Relaxed surfaces of Ba2Nb2O7 (C2/m)

Miller indices refer to the conventional cell with roughly a = 8.1 Å, b = 10.7 Å, c = 5.5 Å, beta = 101.8°. A slab's termination, or an adsorbate's site, needn't be the most stable one. Unless it was free, the lattice is the bulk crystal's, which may come from another functional.

A (110) slab (4 Ba, 4 Nb and 14 O atoms), relaxed in r2SCAN:
22
Lattice="5.4545 0 0 0.7932 6.5524 0 0 0 26.9147" pbc="T T F"
O 2.701 2.129 7.91
O 5.073 6.123 8.127
Ba 0.879 3.884 8.412
Nb 3.645 1.03 8.996
O 5.029 2.064 9.663
O 2.576 0.412 10.507
O 1.696 4.373 10.812
Nb 2.691 5.633 11.719
Ba 5.587 2.56 12.209
O 4.06 4.803 12.603
O 0.86 0.031 12.882
O 3.801 1.829 14.033
O 1.394 3.61 14.312
Ba 5.322 5.853 14.705
Nb 2.763 2.78 15.196
O 3.759 4.04 16.103
O 2.085 1.449 16.407
O 5.88 6.348 17.252
Nb 1.016 0.831 17.918
Ba 4.575 4.529 18.503
O 0.381 2.29 18.788
O 2.754 6.284 19.005

A (010) slab (4 Ba, 4 Nb and 14 O atoms), relaxed in r2SCAN:
22
Lattice="5.4545 0 0 1.5864 7.8413 0 0 0 25.1998" pbc="T T F"
Ba 0 0 8.148
O 1.886 1.771 8.381
O 5.155 6.07 8.381
Nb 2.748 2.15 9.927
O 3.52 3.921 9.914
Nb 4.293 5.692 9.927
O 4.152 0.967 10.068
O 2.889 6.874 10.068
O 1.636 2.007 11.379
O 5.405 5.834 11.379
Ba 0 0 12.176
Ba 0.793 3.921 13.024
O 4.612 1.914 13.821
O 2.429 5.928 13.821
O 2.096 2.953 15.131
O 4.945 4.888 15.131
O 2.727 0 15.286
Nb 3.499 1.771 15.273
Nb 3.541 6.07 15.273
O 4.362 2.15 16.818
O 2.679 5.692 16.818
Ba 0.793 3.921 17.051

A (021) slab (6 Ba, 6 Nb and 21 O atoms), relaxed in r2SCAN with the first 13 atoms held:
33
Lattice="8.0002 0 0 2.9185 7.4929 0 0 0 27.4486" pbc="T T F"
O 1.679 1.936 11.646
O 9.24 5.557 12.057
O 4.605 1.123 12.954
Ba 6.919 6.039 13.332
Nb 1.341 1.587 13.41
O 7.459 1.907 13.724
O 5.24 3.985 13.658
O 4.597 7.323 13.791
Nb 5.577 2.227 14.039
Ba 2.918 5.268 14.117
O 2.313 2.692 14.495
O 8.597 5.751 15.392
O 5.24 1.878 15.803
O 5.519 6.121 8.128
O 8.911 4.666 9.257
Ba 7.944 2.363 9.638
Nb 5.376 5.374 9.702
O 5.708 3.502 9.771
O 6.397 0.221 9.906
O 3.561 5.671 10.314
Nb 9.662 5.923 10.325
Ba 4.112 1.385 10.386
O 6.49 6.357 10.81
O 3.347 4.95 16.638
Ba 2.807 2.43 17.062
Nb 8.175 5.384 17.124
O 6.276 5.636 17.135
O 8.522 3.593 17.542
O 1.21 0.312 17.678
Nb 4.461 5.934 17.747
Ba 6.975 1.452 17.81
O 8.926 6.641 18.191
O 4.318 5.187 19.321
